Relaxed point defects in Sc8Cu2Pd5Ru (P4/nmm)

Each is one defect in a periodic cell, named by the atoms that it adds and removes. Nearby atoms may have rearranged, and its site needn't be the most stable one. Unless it was free, the lattice is the bulk crystal's, which may come from another functional.

One interstitial H atom (Cu16HPd40Ru8Sc64, net moment 0.8 μB), relaxed in r2SCAN with the lattice free:
129
Lattice="6.5144 0 0 6.5144 6.5144 0 -16.286 -16.286 52.8907" pbc="T T T"
H 7.328 2.442 -0.005
Sc 7.328 0.844 1.215
Sc 7.328 4.04 1.215
Sc 4.071 0.794 1.256
Sc 10.585 4.09 1.256
Cu -0.804 -0.815 2.845
Cu 2.432 -0.815 2.845
Cu 2.502 2.442 2.84
Cu 5.64 2.442 2.84
Sc 7.328 0.82 4.438
Sc 7.328 4.064 4.438
Sc 4.071 0.807 4.461
Sc 10.585 4.078 4.461
Pd -0.8 -0.815 6.128
Pd 2.428 -0.815 6.128
Pd 5.704 2.442 6.125
Pd 8.952 2.442 6.125
Sc 4.071 0.812 7.802
Sc 7.328 0.816 7.803
Sc 7.328 4.068 7.803
Sc 10.585 4.072 7.802
Pd -0.815 -0.815 9.454
Pd 2.442 -0.815 9.454
Pd 2.447 2.442 9.462
Pd 5.695 2.442 9.462
Sc 0.814 -2.443 11.142
Sc 4.071 -2.442 11.146
Sc 0.814 0.813 11.142
Sc 4.071 0.813 11.146
Pd -0.813 -0.815 12.822
Pd 2.441 -0.815 12.822
Pd 2.442 2.442 12.823
Pd 5.7 2.442 12.823
Sc 0.814 -2.443 14.506
Sc 4.071 -2.443 14.507
Sc 0.814 0.813 14.506
Sc 4.071 0.813 14.507
Pd -4.072 -4.072 16.202
Pd -0.815 -4.072 16.202
Pd -0.815 -0.815 16.206
Pd 2.442 -0.815 16.206
Sc -2.443 -2.443 17.858
Sc 0.814 -2.444 17.858
Sc 0.814 0.814 17.858
Sc 4.071 0.814 17.858
Pd -4.072 -4.072 19.488
Pd -0.815 -4.072 19.488
Pd -0.815 -0.815 19.488
Pd 2.442 -0.815 19.488
Sc -5.701 -5.701 21.235
Sc -2.443 -5.701 21.235
Sc -2.443 -2.443 21.235
Sc 0.814 -2.443 21.235
Ru -4.072 -4.072 22.75
Ru -0.815 -4.072 22.75
Ru -0.815 -0.815 22.75
Ru 2.442 -0.815 22.75
Sc -5.701 -5.701 24.284
Sc -2.443 -5.701 24.284
Sc -2.443 -2.443 24.284
Sc 0.814 -2.443 24.284
Cu -7.329 -7.329 25.86
Cu -4.072 -7.329 25.86
Cu -4.072 -4.072 25.861
Cu -0.815 -4.072 25.861
Cu -5.701 -5.701 27.021
Cu -2.443 -5.701 27.02
Cu -2.443 -2.443 27.02
Cu 0.814 -2.443 27.021
Sc -7.329 -7.329 28.597
Sc -4.072 -7.329 28.597
Sc -4.072 -4.072 28.597
Sc -0.815 -4.072 28.597
Ru -8.958 -8.958 30.132
Ru -5.701 -8.958 30.132
Ru -5.701 -5.701 30.132
Ru -2.443 -5.701 30.132
Sc -7.329 -7.329 31.646
Sc -4.072 -7.329 31.646
Sc -4.072 -4.072 31.646
Sc -0.815 -4.072 31.646
Pd -8.958 -8.958 33.393
Pd -5.701 -8.958 33.393
Pd -5.701 -5.701 33.393
Pd -2.443 -5.7 33.393
Sc -10.586 -10.586 35.023
Sc -7.329 -10.586 35.023
Sc -7.329 -7.329 35.023
Sc -4.072 -7.329 35.023
Pd -8.958 -8.958 36.679
Pd -5.701 -8.958 36.675
Pd -5.701 -5.701 36.675
Pd -2.443 -5.7 36.679
Sc -7.328 -10.586 38.374
Sc -4.073 -10.586 38.374
Sc -7.329 -7.329 38.375
Sc -4.073 -7.329 38.375
Pd -12.215 -12.217 40.06
Pd -8.958 -12.215 40.059
Pd -8.958 -8.957 40.059
Pd -5.701 -8.956 40.06
Sc -7.328 -10.586 41.735
Sc -4.073 -10.586 41.735
Sc -7.329 -7.329 41.739
Sc -4.072 -7.329 41.739
Pd -12.215 -12.215 43.427
Pd -8.958 -12.211 43.419
Pd -8.958 -8.962 43.419
Pd -5.701 -8.958 43.427
Sc -10.584 -13.844 45.078
Sc -7.332 -13.844 45.078
Sc -7.328 -10.586 45.079
Sc -4.073 -10.586 45.079
Pd -12.215 -12.23 46.754
Pd -8.958 -12.22 46.756
Pd -2.443 -8.953 46.756
Pd -5.701 -8.943 46.754
Sc -10.58 -13.844 48.443
Sc -7.336 -13.844 48.443
Sc -7.322 -10.586 48.421
Sc -4.079 -10.586 48.421
Cu -12.215 -12.226 50.037
Cu -8.958 -12.155 50.041
Cu -8.958 -9.018 50.041
Cu -5.701 -8.947 50.037
Sc -7.31 -10.586 51.625
Sc -4.091 -10.586 51.625
Sc -10.556 -13.844 51.666
Sc -7.36 -13.844 51.666
